Relaxed surfaces of PdTe2K2 (Immm)

Miller indices refer to the conventional cell with roughly a = 10.0 Å, b = 7.9 Å, c = 4.0 Å. A slab's termination, or an adsorbate's site, needn't be the most stable one. Unless it was free, the lattice is the bulk crystal's, which may come from another functional.

A (110) slab (6 K, 3 Pd and 6 Te atoms), relaxed in r2SCAN+rVV10:
15
Lattice="3.9957 0 0 1.9978 6.4227 0 0 0 31.7101" pbc="T T F"
K 1.998 2.29 7.937
Te 1.998 5.803 8.162
Pd 3.996 4.828 9.619
Te 1.998 3.767 11.03
K 3.996 0.784 11.487
K 3.996 4.02 14.004
Te 1.998 1.069 14.465
Pd 0 0 15.855
Te 3.996 5.353 17.245
K 1.998 2.403 17.707
K 1.998 5.639 20.223
Te 3.996 2.656 20.68
Pd 1.998 1.595 22.092
Te 3.996 0.619 23.548
K 3.996 4.133 23.773

A (010) slab (8 K, 4 Pd and 8 Te atoms), relaxed in r2SCAN+rVV10:
20
Lattice="3.9957 0 0 0 10.1581 0 0 0 30.8615" pbc="T T F"
Te 1.998 0 7.952
Pd 0 0 9.726
K 1.998 2.846 9.67
K 1.998 7.312 9.67
Te 1.998 0 11.502
Te 0 5.079 11.521
Pd 1.998 5.079 13.269
K 0 2.014 13.493
K 0 8.144 13.493
Te 0 5.079 15.036
Te 1.998 0 15.826
K 1.998 3.065 17.368
K 1.998 7.094 17.368
Pd 0 0 17.592
Te 1.998 0 19.341
Te 0 5.079 19.36
Pd 1.998 5.079 21.136
K 0 2.233 21.191
K 0 7.925 21.191
Te 0 5.079 22.909

A (130) slab (12 K, 6 Pd and 12 Te atoms), relaxed in r2SCAN+rVV10 with the first 14 atoms held:
30
Lattice="3.9957 0 0 1.9978 15.7361 0 0 0 31.6451" pbc="T T F"
K 1.998 12.775 12.774
Te 3.996 4.374 12.855
Te 1.998 9.398 13.714
K 3.996 0.997 13.796
Pd 1.998 3.936 14.554
K 3.996 6.874 15.312
Te 3.996 14.21 15.393
Te 3.996 3.498 16.252
K 3.996 10.833 16.333
Pd 1.998 13.772 17.091
K 1.998 0.974 17.85
Te 1.998 8.31 17.931
Te 3.996 13.334 18.79
K 1.998 4.933 18.871
Te 1.998 0.307 7.945
K 3.996 12.769 8.904
Pd 1.998 15.625 9.659
Te 1.998 10.173 10.28
K 1.998 2.647 10.359
K 1.998 6.959 11.433
Te 3.996 15.197 11.372
Pd 3.996 9.828 12
Pd 3.996 7.88 19.645
K 1.998 10.749 20.212
Te 3.996 2.511 20.273
K 1.998 15.061 21.286
Te 1.998 7.535 21.365
Pd 1.998 2.083 21.987
K 3.996 4.939 22.741
Te 3.996 1.664 23.7
